YLuTaAsO8 (I-4m2)

YLuTaAsO8 was built from Y2VAsO8 (I-4m2; itself a constructed crystal) by replacing 50% of the Y by Lu in an ordered pattern, then replacing V by Ta.

Method
r2SCAN: meta-GGA DFT (our DFT code), gave the structure
HSE06: hybrid DFT (our DFT code), at the r2SCAN geometry
PBEsol: plane-wave DFT (our DFT code), relaxed for itself

Computing times, on virtual CPUs of a shared AMD EPYC server
Method | k-points | One run
r2SCAN (our DFT code) | 5×5×5 | 92 s on 1 CPU
PBEsol (our DFT code) | 5×5×5 | 59 s on 1 CPU
r2SCAN (our DFT code, second run) | 5×5×5 | 39 s on 1 CPU
TASK (VASP) | 5×5×5 | not given
HSE06 (our DFT code) | 3×3×3 | 66 s on 1 CPU
DD-RSH-CAM (our DFT code) | 3×3×3 | 1.7 min on 1 CPU
HSE06+BSE (VASP) | 5×5×5 | not given
One run is the wall time to compute the 12-atom cell from scratch, at fixed geometry with those k-points, plus any analysis of its bands, orbitals and charges, which differs between methods. One run of DD-RSH-CAM (our DFT code) leaves out the run for its permittivity. The time of a method with +BSE in its name includes its semilocal bands and screening, but not the run whose gap it borrows.

Structure
The crystal is tetragonal (I-4m2). Its primitive cell in extended XYZ format, in Å:
12
Lattice="-3.5623 3.5623 3.2174 3.5623 -3.5623 3.2174 3.5623 3.5623 -3.2174" pbc="T T T"
O 0 1.354 4.462
O 1.354 0 1.973
O 3.562 2.209 1.245
O 2.209 3.562 -1.245
O 0 2.264 0.521
O -1.298 3.562 2.696
O 0 4.861 0.521
O 1.298 3.562 2.696
Ta 0 0 3.217
As 0 3.562 1.609
Lu 0 0 0
Y 3.562 0 1.609

Y has 8 O at 2.24 to 2.49 Å; Lu has 8 O at 2.32 to 2.39 Å; Ta has 4 O at 1.84 Å.

Stability
At 0 K, r2SCAN finds no imaginary vibration at the zone centre.

Properties
Property | Method and value
Band gap (eV) | r2SCAN gives 4.74, HSE06 gives 5.88, PBEsol gives 3.97
Formation energy (eV/atom) | r2SCAN gives −2.991, PBEsol gives −2.789
Volume per atom (Å³) | r2SCAN gives 13.61, PBEsol gives 13.51
Mean static permittivity | r2SCAN gives 10.9, PBEsol gives 11.4
Bulk modulus (GPa) | PBEsol gives 139
Harmonic-mean electron mass (m_e) | r2SCAN gives 0.551, PBEsol gives 0.530

In r2SCAN the gap is direct; the valence edge is mainly O p. The hybrid DD-RSH-CAM in our DFT code disagrees on the band gap, giving 7.70 eV. TASK in the program VASP disagrees on the harmonic-mean electron mass, giving 0.718 m_e.